Relaxed structures from a DFT study of S on N's site at the threading edge (a-type) dislocation in GaN (P63mc)

They can include metastable forms and reference structures, such as a clean host or a free molecule. Learned potentials proposed many of the starting structures, and made any amorphous part.

The defect in the dipole's cell (Ga340N339S, charge +1), relaxed in r2SCAN:
680
Lattice="27.1054 0 -0.0001 1.511 27.6512 -0.0001 0 0 10.3674" pbc="T T T"
Ga 12.811 1.776 0
Ga 26.256 1.762 0
Ga 2.56 1.94 0
Ga 9.422 1.951 0
Ga 4.124 4.738 0
Ga 7.865 4.756 0
Ga 17.974 9.808 0
Ga 21.074 9.774 0
Ga 14.91 9.944 -0.001
Ga 24.166 9.852 0.001
Ga 27.196 10.045 -0.001
Ga 19.519 12.543 0.002
Ga 22.58 12.565 0.002
Ga 16.496 12.692 0.001
Ga 25.59 12.763 0
Ga 13.499 12.893 -0.001
Ga 21.038 15.256 0.002
Ga 18.051 15.419 0.002
Ga 24.021 15.463 0.001
Ga 15.075 15.657 0.001
Ga 26.984 15.76 0
Ga 12.077 15.858 0.002
Ga 2.898 15.968 0.001
Ga 9.046 16.01 0.001
Ga 5.97 16.051 0
Ga 19.646 18.089 0.004
Ga 22.417 18.107 0.004
Ga 16.725 18.404 0.004
Ga 25.335 18.466 0.004
Ga 13.694 18.598 0.005
Ga 1.278 18.676 0.005
Ga 10.62 18.742 0.003
Ga 4.381 18.791 0.002
Ga 7.507 18.811 0.002
Ga 15.557 21.278 0.003
Ga 26.517 21.325 0.002
Ga 12.328 21.444 0.001
Ga 2.665 21.485 0.001
Ga 9.114 21.539 0.001
Ga 5.895 21.555 0.001
Ga 14.121 24.079 -0.001
Ga 27.97 24.104 -0.001
Ga 4.206 24.244 0
Ga 10.798 24.228 0
Ga 7.506 24.285 0
Ga 15.924 26.67 0.005
Ga 26.156 26.675 0.005
Ga 2.453 26.848 0.002
Ga 12.543 26.844 0.002
Ga 5.838 26.997 0
Ga 9.172 26.995 0
N 5.212 7.795 1.949
N 6.78 7.806 1.95
N 17.977 9.817 1.945
N 21.078 9.78 1.944
N 24.17 9.86 1.944
N 14.906 9.955 1.946
N 11.876 10.144 1.943
N 27.212 10.054 1.941
N 3.036 10.374 1.921
N 8.942 10.417 1.922
N 5.988 10.648 1.898
N 19.526 12.562 1.937
N 22.573 12.583 1.936
N 16.503 12.704 1.941
N 25.582 12.774 1.938
N 13.507 12.911 1.944
N 1.438 13.063 1.935
N 10.532 13.133 1.937
N 4.439 13.291 1.928
N 7.527 13.312 1.928
N 21.037 15.296 1.922
N 18.046 15.428 1.934
N 24.023 15.471 1.933
N 15.078 15.674 1.944
N 26.979 15.772 1.94
N 12.085 15.876 1.943
N 2.889 15.986 1.939
N 9.057 16.029 1.94
N 5.971 16.066 1.939
N 19.571 18.112 1.917
N 22.489 18.13 1.917
N 16.677 18.413 1.94
N 25.38 18.47 1.938
N 13.677 18.614 1.947
N 1.293 18.688 1.945
N 4.387 18.798 1.945
N 7.51 18.819 1.946
N 10.619 18.754 1.946
N 18.527 21.099 1.927
N 23.526 21.122 1.926
N 19.521 1.537 1.965
N 16.178 1.602 1.963
N 22.872 1.589 1.963
N 26.257 1.732 1.964
N 12.811 1.751 1.965
N 2.563 1.914 1.967
N 9.418 1.929 1.967
N 5.995 2.09 1.974
N 17.88 4.281 1.959
N 21.167 4.267 1.959
N 24.478 4.341 1.959
N 14.581 4.377 1.96
N 0.734 4.498 1.962
N 11.239 4.538 1.963
N 4.169 4.709 1.971
N 7.817 4.727 1.972
N 19.524 7.011 1.953
N 22.734 7.032 1.952
N 16.322 7.076 1.953
N 25.957 7.147 1.953
N 13.119 7.215 1.954
N 2.094 7.361 1.95
N 9.891 7.413 1.951
N 15.465 21.291 1.954
N 26.605 21.334 1.953
N 12.302 21.447 1.954
N 2.691 21.483 1.953
N 9.11 21.537 1.954
N 5.902 21.551 1.953
S 21.029 23.508 1.995
N 17.418 23.897 1.962
N 24.651 23.913 1.961
N 14.098 24.071 1.96
N 27.993 24.09 1.959
N 4.21 24.227 1.961
N 10.795 24.215 1.961
N 7.506 24.271 1.961
N 19.333 26.492 1.97
N 22.732 26.493 1.97
N 15.928 26.646 1.969
N 26.154 26.646 1.968
N 2.451 26.82 1.965
N 12.545 26.821 1.965
N 5.833 26.972 1.967
N 9.177 26.972 1.967
Ga 19.911 19.934 2.498
Ga 22.146 19.951 2.496
Ga 17.828 0.718 2.59
Ga 21.215 0.717 2.59
Ga 14.457 0.84 2.594
Ga 24.6 0.837 2.594
Ga 0.897 1.008 2.595
Ga 11.076 1.011 2.594
Ga 4.311 1.175 2.591
Ga 7.677 1.177 2.591
Ga 19.52 3.394 2.592
Ga 22.839 3.439 2.591
Ga 16.209 3.454 2.591
Ga 12.875 3.596 2.592
Ga 26.192 3.573 2.592
Ga 2.487 3.756 2.596
Ga 9.495 3.773 2.596
Ga 5.995 3.97 2.596
Ga 17.907 6.129 2.591
Ga 21.136 6.113 2.591
Ga 14.682 6.223 2.591
Ga 24.377 6.184 2.591
Ga 0.532 6.336 2.59
Ga 11.447 6.381 2.59
Ga 3.82 6.534 2.591
Ga 8.174 6.555 2.592
Ga 16.401 8.918 2.594
Ga 19.52 8.851 2.594
Ga 22.65 8.871 2.594
Ga 25.758 8.983 2.594
Ga 13.322 9.059 2.594
Ga 1.702 9.187 2.595
Ga 10.29 9.246 2.595
Ga 4.612 9.552 2.587
Ga 7.378 9.569 2.587
Ga 17.979 11.648 2.594
Ga 21.058 11.608 2.593
Ga 24.132 11.69 2.593
Ga 14.944 11.797 2.593
Ga 27.153 11.894 2.591
Ga 11.944 11.994 2.591
Ga 3.01 12.193 2.59
Ga 8.972 12.237 2.59
Ga 5.989 12.403 2.589
Ga 19.512 14.375 2.592
Ga 22.574 14.396 2.592
Ga 16.497 14.534 2.592
Ga 25.584 14.602 2.591
Ga 13.518 14.756 2.592
Ga 1.444 14.889 2.591
Ga 10.526 14.963 2.591
Ga 4.45 15.093 2.593
Ga 7.507 15.115 2.592
Ga 21.036 17.088 2.58
Ga 18.055 17.24 2.591
Ga 24.016 17.282 2.591
Ga 15.113 17.512 2.594
Ga 26.954 17.599 2.594
Ga 12.105 17.71 2.593
Ga 2.871 17.805 2.594
Ga 9.049 17.85 2.593
Ga 5.955 17.885 2.592
Ga 16.928 20.214 2.593
Ga 25.136 20.265 2.592
Ga 13.831 20.441 2.59
Ga 1.143 20.506 2.59
Ga 4.318 20.623 2.59
Ga 7.504 20.646 2.591
Ga 10.68 20.582 2.59
Ga 15.677 23.114 2.59
Ga 26.401 23.151 2.591
Ga 2.59 23.31 2.591
Ga 12.403 23.277 2.59
Ga 5.871 23.383 2.591
Ga 9.136 23.37 2.59
Ga 17.571 25.734 2.598
Ga 24.501 25.748 2.598
Ga 14.186 25.904 2.594
Ga 27.905 25.92 2.594
Ga 4.176 26.066 2.592
Ga 7.506 26.114 2.591
Ga 10.828 26.056 2.592
Ga 18.828 22.812 2.7
Ga 23.236 22.835 2.698
Ga 21.032 25.765 2.652
N 17.912 6.129 4.544
N 21.129 6.115 4.544
N 14.709 6.219 4.543
N 24.35 6.185 4.543
N 0.449 6.326 4.539
N 11.533 6.365 4.54
N 3.562 6.49 4.519
N 8.438 6.51 4.52
N 19.517 8.844 4.538
N 16.404 8.907 4.537
N 22.644 8.864 4.537
N 13.341 9.042 4.536
N 25.742 8.97 4.534
N 1.662 9.167 4.53
N 10.333 9.222 4.531
N 4.539 9.536 4.499
N 7.454 9.552 4.5
N 17.969 11.632 4.533
N 21.057 11.596 4.532
N 24.14 11.674 4.531
N 14.938 11.781 4.535
N 27.158 11.88 4.531
N 11.941 11.975 4.535
N 3.005 12.189 4.521
N 8.979 12.231 4.522
N 5.99 12.368 4.509
N 19.5 14.35 4.523
N 22.588 14.372 4.523
N 16.493 14.525 4.531
N 25.591 14.596 4.529
N 13.514 14.741 4.536
N 1.448 14.884 4.53
N 10.521 14.954 4.532
N 4.455 15.078 4.526
N 7.5 15.099 4.527
N 21.038 17.015 4.497
N 18.082 17.245 4.52
N 23.992 17.289 4.52
N 15.14 17.51 4.539
N 26.929 17.603 4.536
N 12.114 17.703 4.539
N 2.862 17.8 4.536
N 9.047 17.843 4.537
N 5.951 17.88 4.536
N 20.244 19.862 4.544
N 21.817 19.873 4.543
N 17.111 20.24 4.547
N 24.956 20.294 4.546
N 13.891 20.444 4.549
N 28.191 20.514 4.548
N 4.299 20.629 4.546
N 10.696 20.585 4.547
N 7.502 20.651 4.545
N 17.84 0.706 4.557
N 21.202 0.707 4.557
N 14.465 0.856 4.558
N 24.591 0.858 4.557
N 0.891 1.032 4.558
N 11.081 1.031 4.558
N 4.314 1.206 4.562
N 7.674 1.206 4.562
N 19.52 3.399 4.552
N 22.832 3.448 4.552
N 16.215 3.46 4.552
N 12.886 3.606 4.553
N 26.18 3.589 4.552
N 2.472 3.768 4.56
N 9.511 3.782 4.56
N 5.996 4.028 4.572
N 19.139 22.927 4.608
N 22.927 22.948 4.606
N 15.753 23.125 4.559
N 26.327 23.167 4.558
N 2.568 23.327 4.554
N 12.425 23.29 4.555
N 5.866 23.398 4.552
N 9.14 23.384 4.552
N 21.032 25.604 4.594
N 17.589 25.742 4.561
N 24.483 25.758 4.561
N 14.197 25.92 4.559
N 27.893 25.941 4.558
N 4.174 26.091 4.558
N 7.505 26.134 4.556
N 10.828 26.077 4.558
Ga 4.885 7.714 5.084
Ga 7.111 7.729 5.085
Ga 16.178 1.625 5.185
Ga 19.521 1.562 5.183
Ga 22.871 1.616 5.185
Ga 12.81 1.777 5.184
Ga 26.258 1.763 5.185
Ga 2.561 1.94 5.184
Ga 9.421 1.951 5.184
Ga 5.995 2.125 5.181
Ga 17.88 4.298 5.181
Ga 21.164 4.287 5.181
Ga 14.587 4.392 5.18
Ga 24.471 4.361 5.18
Ga 0.716 4.514 5.177
Ga 11.258 4.55 5.177
Ga 4.124 4.738 5.184
Ga 7.865 4.756 5.184
Ga 19.522 7.017 5.181
Ga 22.721 7.039 5.181
Ga 16.333 7.079 5.18
Ga 25.913 7.15 5.178
Ga 13.165 7.213 5.178
Ga 1.948 7.354 5.178
Ga 10.041 7.402 5.178
Ga 17.974 9.808 5.184
Ga 21.074 9.775 5.184
Ga 14.91 9.944 5.183
Ga 24.166 9.852 5.184
Ga 27.196 10.045 5.183
Ga 11.894 10.13 5.183
Ga 3.014 10.373 5.177
Ga 8.968 10.414 5.177
Ga 5.99 10.572 5.165
Ga 19.519 12.543 5.186
Ga 22.58 12.565 5.186
Ga 16.496 12.691 5.184
Ga 25.59 12.763 5.183
Ga 13.499 12.893 5.183
Ga 1.446 13.053 5.182
Ga 10.526 13.121 5.182
Ga 4.453 13.262 5.181
Ga 7.514 13.283 5.181
Ga 21.038 15.255 5.186
Ga 18.051 15.418 5.186
Ga 24.021 15.463 5.186
Ga 15.075 15.656 5.186
Ga 26.985 15.759 5.185
Ga 12.077 15.858 5.186
Ga 2.899 15.968 5.185
Ga 9.046 16.01 5.185
Ga 5.97 16.051 5.184
Ga 19.647 18.09 5.185
Ga 22.416 18.107 5.185
Ga 16.723 18.401 5.194
Ga 25.338 18.463 5.194
Ga 13.693 18.597 5.189
Ga 1.279 18.675 5.189
Ga 10.619 18.742 5.187
Ga 4.382 18.791 5.187
Ga 7.507 18.811 5.186
Ga 18.823 21.076 5.204
Ga 23.236 21.1 5.203
Ga 15.553 21.278 5.187
Ga 26.521 21.325 5.187
Ga 12.327 21.443 5.186
Ga 2.666 21.485 5.186
Ga 9.113 21.539 5.185
Ga 5.896 21.555 5.185
Ga 21.032 23.707 5.184
Ga 17.468 23.91 5.215
Ga 24.603 23.929 5.215
Ga 14.116 24.08 5.19
Ga 27.975 24.104 5.19
Ga 4.207 24.245 5.186
Ga 10.797 24.229 5.186
Ga 7.506 24.285 5.185
Ga 19.314 26.513 5.194
Ga 22.751 26.515 5.194
Ga 15.92 26.673 5.189
Ga 26.161 26.678 5.189
Ga 2.454 26.848 5.187
Ga 12.542 26.844 5.186
Ga 5.838 26.997 5.184
Ga 9.172 26.996 5.184
N 19.521 1.532 7.148
N 22.863 1.58 7.15
N 12.813 1.75 7.149
N 26.255 1.731 7.148
N 17.881 4.279 7.143
N 21.165 4.266 7.143
N 24.476 4.338 7.144
N 14.583 4.374 7.144
N 0.733 4.497 7.146
N 11.24 4.537 7.147
N 19.524 7.01 7.136
N 22.734 7.032 7.136
N 16.322 7.075 7.137
N 25.956 7.146 7.137
N 13.119 7.214 7.138
N 2.094 7.361 7.134
N 9.891 7.413 7.135
N 5.212 7.795 7.133
N 6.78 7.806 7.134
N 17.977 9.817 7.129
N 21.078 9.78 7.128
N 24.17 9.86 7.127
N 14.906 9.955 7.13
N 11.877 10.145 7.127
N 27.211 10.054 7.125
N 3.036 10.375 7.105
N 8.942 10.417 7.106
N 5.988 10.649 7.082
N 19.526 12.562 7.121
N 22.573 12.583 7.12
N 16.503 12.705 7.125
N 25.582 12.776 7.122
N 13.508 12.914 7.128
N 1.437 13.065 7.119
N 10.533 13.134 7.121
N 4.438 13.291 7.111
N 7.527 13.312 7.112
N 21.037 15.295 7.106
N 18.047 15.43 7.118
N 24.022 15.473 7.117
N 15.081 15.68 7.129
N 26.976 15.778 7.125
N 12.086 15.877 7.127
N 2.887 15.987 7.123
N 9.057 16.029 7.123
N 5.97 16.067 7.123
N 19.572 18.113 7.099
N 22.487 18.13 7.099
N 16.686 18.432 7.129
N 25.37 18.49 7.127
N 13.68 18.617 7.13
N 1.289 18.691 7.128
N 4.385 18.799 7.129
N 7.51 18.819 7.13
N 10.62 18.755 7.13
N 18.571 21.133 7.12
N 23.483 21.155 7.119
N 15.479 21.296 7.137
N 26.592 21.338 7.136
N 12.308 21.446 7.138
N 2.686 21.482 7.137
N 9.111 21.537 7.138
N 5.901 21.551 7.137
N 14.12 24.065 7.149
N 27.972 24.085 7.149
N 4.205 24.226 7.145
N 10.801 24.213 7.146
N 7.507 24.27 7.145
N 2.449 26.818 7.149
N 12.548 26.818 7.15
N 16.187 1.593 7.15
N 2.563 1.913 7.151
N 9.419 1.927 7.151
N 5.995 2.089 7.157
N 4.169 4.708 7.155
N 7.817 4.727 7.156
N 21.031 23.647 7.161
N 17.477 23.894 7.163
N 24.594 23.91 7.162
N 19.333 26.471 7.153
N 22.732 26.472 7.153
N 15.931 26.642 7.153
N 26.15 26.642 7.152
N 5.833 26.97 7.151
N 9.178 26.971 7.151
Ga 19.914 19.931 7.69
Ga 22.143 19.948 7.689
Ga 19.102 22.901 7.734
Ga 22.962 22.92 7.734
Ga 21.032 25.585 7.723
Ga 17.843 0.69 7.776
Ga 21.2 0.689 7.776
Ga 14.462 0.836 7.777
Ga 24.595 0.834 7.777
Ga 0.895 1.006 7.778
Ga 11.078 1.009 7.778
Ga 4.31 1.174 7.775
Ga 7.678 1.176 7.775
Ga 16.213 3.447 7.775
Ga 19.52 3.388 7.774
Ga 22.835 3.432 7.775
Ga 12.876 3.594 7.775
Ga 26.191 3.572 7.776
Ga 2.486 3.755 7.78
Ga 9.495 3.773 7.78
Ga 5.995 3.97 7.78
Ga 17.908 6.127 7.775
Ga 21.136 6.112 7.775
Ga 14.684 6.221 7.774
Ga 24.376 6.182 7.774
Ga 0.531 6.335 7.773
Ga 11.447 6.38 7.773
Ga 3.82 6.533 7.774
Ga 8.174 6.555 7.776
Ga 16.401 8.918 7.778
Ga 19.52 8.85 7.777
Ga 22.65 8.871 7.777
Ga 25.758 8.983 7.778
Ga 13.323 9.058 7.778
Ga 1.701 9.187 7.779
Ga 10.29 9.246 7.778
Ga 4.611 9.552 7.771
Ga 7.378 9.569 7.771
Ga 17.979 11.648 7.778
Ga 21.058 11.608 7.777
Ga 24.132 11.69 7.777
Ga 14.944 11.798 7.777
Ga 27.153 11.895 7.775
Ga 11.944 11.995 7.775
Ga 3.009 12.195 7.774
Ga 8.972 12.238 7.774
Ga 5.989 12.404 7.773
Ga 19.512 14.376 7.776
Ga 22.575 14.397 7.776
Ga 16.498 14.535 7.776
Ga 25.584 14.604 7.775
Ga 13.521 14.759 7.775
Ga 1.442 14.893 7.775
Ga 10.527 14.964 7.775
Ga 4.449 15.094 7.776
Ga 7.507 15.115 7.776
Ga 21.036 17.088 7.763
Ga 18.056 17.244 7.774
Ga 24.015 17.286 7.773
Ga 15.121 17.522 7.777
Ga 26.946 17.609 7.777
Ga 12.109 17.712 7.776
Ga 2.867 17.807 7.777
Ga 5.954 17.885 7.776
Ga 9.05 17.851 7.776
Ga 16.96 20.248 7.777
Ga 25.103 20.299 7.777
Ga 13.843 20.445 7.773
Ga 1.132 20.511 7.773
Ga 4.314 20.624 7.774
Ga 7.504 20.646 7.774
Ga 10.684 20.583 7.774
Ga 15.728 23.113 7.776
Ga 26.351 23.151 7.776
Ga 2.578 23.309 7.774
Ga 12.416 23.276 7.773
Ga 5.869 23.383 7.774
Ga 9.139 23.37 7.774
Ga 17.58 25.73 7.782
Ga 24.492 25.743 7.782
Ga 14.192 25.901 7.778
Ga 27.899 25.917 7.778
Ga 4.174 26.065 7.776
Ga 7.506 26.113 7.775
Ga 10.83 26.054 7.776
N 17.844 0.7 9.744
N 21.198 0.701 9.743
N 14.467 0.853 9.741
N 24.59 0.856 9.74
N 0.89 1.032 9.742
N 11.082 1.03 9.742
N 4.314 1.206 9.746
N 7.674 1.206 9.746
N 19.52 3.398 9.736
N 22.831 3.446 9.735
N 16.216 3.458 9.735
N 12.887 3.605 9.736
N 26.18 3.588 9.736
N 2.471 3.768 9.743
N 9.511 3.781 9.744
N 17.912 6.128 9.728
N 21.129 6.115 9.728
N 14.709 6.219 9.727
N 24.35 6.184 9.726
N 0.448 6.325 9.723
N 11.534 6.365 9.724
N 3.562 6.49 9.703
N 8.438 6.51 9.704
N 19.517 8.844 9.721
N 16.404 8.906 9.721
N 22.644 8.864 9.72
N 13.341 9.042 9.719
N 25.741 8.97 9.718
N 1.662 9.167 9.713
N 10.333 9.222 9.715
N 4.539 9.537 9.683
N 7.454 9.553 9.683
N 17.969 11.632 9.716
N 21.057 11.596 9.716
N 24.14 11.675 9.715
N 14.939 11.781 9.718
N 27.158 11.88 9.715
N 11.942 11.975 9.718
N 3.005 12.19 9.704
N 8.979 12.231 9.706
N 5.99 12.368 9.693
N 19.5 14.35 9.707
N 22.588 14.372 9.707
N 16.493 14.526 9.715
N 25.591 14.596 9.713
N 13.514 14.742 9.719
N 1.447 14.885 9.713
N 10.521 14.954 9.716
N 4.455 15.078 9.71
N 7.5 15.099 9.71
N 21.038 17.017 9.68
N 18.084 17.245 9.703
N 23.991 17.289 9.702
N 15.141 17.512 9.721
N 26.928 17.605 9.719
N 12.115 17.703 9.723
N 2.861 17.801 9.72
N 9.047 17.843 9.72
N 5.95 17.881 9.719
N 20.245 19.862 9.742
N 21.814 19.874 9.741
N 17.119 20.247 9.732
N 24.948 20.301 9.731
N 13.894 20.445 9.733
N 28.188 20.515 9.731
N 4.298 20.63 9.729
N 10.697 20.585 9.73
N 7.502 20.651 9.729
N 19.181 22.928 9.698
N 22.886 22.948 9.697
N 15.765 23.124 9.743
N 26.315 23.166 9.742
N 2.565 23.327 9.737
N 12.428 23.29 9.737
N 5.865 23.398 9.735
N 9.141 23.384 9.735
N 21.032 25.596 9.704
N 14.201 25.92 9.743
N 27.889 25.941 9.742
N 4.173 26.091 9.741
N 7.505 26.134 9.74
N 10.829 26.077 9.741
N 5.996 4.028 9.756
N 17.597 25.742 9.752
N 24.474 25.758 9.751
Ga 21.031 23.68 10.053
Ga 4.885 7.714 10.268
Ga 7.111 7.729 10.269
Ga 5.99 10.572 10.349
Ga 16.18 1.622 10.364
Ga 19.521 1.562 10.365
Ga 22.869 1.613 10.364
Ga 5.995 2.125 10.364
Ga 17.88 4.298 10.364
Ga 21.164 4.286 10.364
Ga 14.587 4.391 10.362
Ga 24.471 4.36 10.363
Ga 0.715 4.514 10.361
Ga 11.259 4.549 10.36
Ga 19.522 7.017 10.365
Ga 22.721 7.039 10.364
Ga 16.333 7.078 10.364
Ga 25.913 7.149 10.362
Ga 13.165 7.213 10.361
Ga 1.947 7.354 10.362
Ga 10.041 7.402 10.362
Ga 11.894 10.13 10.366
Ga 3.014 10.373 10.361
Ga 8.968 10.414 10.361
Ga 1.446 13.053 10.365
Ga 10.526 13.121 10.366
Ga 4.453 13.262 10.364
Ga 7.514 13.283 10.364
Ga 18.832 21.101 10.359
Ga 23.227 21.124 10.358
Ga 17.496 23.897 10.354
Ga 24.575 23.917 10.354
Ga 19.338 26.5 10.357
Ga 22.727 26.502 10.357
